Relaxed structures from a DFT study of one Nb atom on free-standing monolayer 1H-TaS2 with one S vacancy in the upper face

They can include metastable forms and reference structures, such as a clean host or a free molecule. Learned potentials proposed many of the starting structures, and made any amorphous part.

A slab (NbS31Ta16, net moment 2 μB), relaxed in rev-vdW-DF2:
48
Lattice="13.3021 0 0 -6.6511 11.52 0 0 0 17" pbc="T T F"
S -0.945 3.073 6.169
S 1.915 2.771 7.058
S -0.04 5.9 7.166
S -3.225 11.381 7.24
S 5.106 2.856 7.315
S 3.399 5.736 7.291
S 1.684 8.639 7.336
S 6.676 5.708 7.428
S -1.676 8.619 7.351
S 4.977 8.629 7.394
S 8.256 8.618 7.435
S 0.073 11.503 7.389
Ta 10.716 2.31 7.545
S 8.362 2.828 7.5
S 3.401 11.496 7.502
S 9.941 5.612 7.571
Ta 0.122 3.807 8.352
Ta 2.031 1.039 8.773
Ta 3.378 3.781 8.809
Ta 1.708 6.662 8.807
Ta 5.013 0.966 8.893
Ta -1.675 6.732 8.909
Ta 5.008 6.691 8.946
Ta -3.333 9.553 8.938
Ta 0.016 9.556 8.92
Ta 6.6 3.804 9.009
Ta 8.236 6.705 9.045
Ta 3.282 9.47 9.012
Ta 8.221 0.867 9.096
Ta 6.568 9.321 9.091
Nb 11.376 0.51 9.511
Ta 9.576 3.936 9.474
S -1.603 2.888 9.784
S -6.37 11.513 9.997
S 1.58 2.906 10.24
S -0.006 5.56 10.225
S 3.275 5.658 10.412
S 4.912 2.847 10.494
S 1.595 8.471 10.481
S -1.653 8.606 10.487
S -0.116 11.432 10.537
S -3.279 11.498 10.476
S 6.585 5.711 10.578
S 4.905 8.504 10.643
S -4.968 8.615 10.609
S -3.283 5.916 10.694
S 8.072 2.743 10.808
S 2.999 11.304 10.831

A slab (NbS31Ta16, net moment 2 μB), relaxed in rev-vdW-DF2:
48
Lattice="13.3021 0 0 -6.6511 11.52 0 0 0 17" pbc="T T F"
S 1.611 2.929 6.771
S 5 2.898 6.777
S -3.312 11.466 6.768
S 8.323 2.879 6.866
S -0.023 5.744 6.874
S 9.939 5.746 6.887
S 3.316 5.775 6.855
S 6.642 5.78 6.875
S -1.692 8.647 6.858
S 1.679 8.661 6.881
S 4.959 8.686 6.923
S 0.007 11.517 6.851
S 3.358 11.483 6.915
S 11.69 2.709 6.962
S 8.167 8.799 6.962
Nb 5.759 10.993 6.955
Ta 1.943 1.123 8.305
Ta 4.995 1.027 8.373
Ta -0.023 3.845 8.446
Ta 3.373 3.82 8.376
Ta 6.601 3.811 8.399
Ta -1.694 6.737 8.424
Ta 1.659 6.735 8.426
Ta 8.267 6.743 8.448
Ta -3.339 9.581 8.439
Ta -0.003 9.606 8.423
Ta 8.251 0.99 8.458
Ta 9.956 3.808 8.451
Ta 4.968 6.669 8.465
Ta 3.251 9.564 8.535
Ta 11.262 1.056 8.825
Ta 6.53 9.231 8.845
S 0.072 0.049 9.27
S 3.355 0.016 9.967
S 6.579 0.009 9.972
S 1.678 2.905 9.972
S 4.976 2.883 9.995
S 8.27 2.903 10.001
S 3.283 5.702 9.976
S 6.641 5.721 9.995
S -0.021 5.771 9.978
S 9.943 5.75 9.976
S -1.669 8.641 9.988
S 1.586 8.609 10.034
S -1.638 3.023 10.152
S 4.795 8.503 10.232
S -4.856 8.611 10.157
S 3.11 11.441 10.214
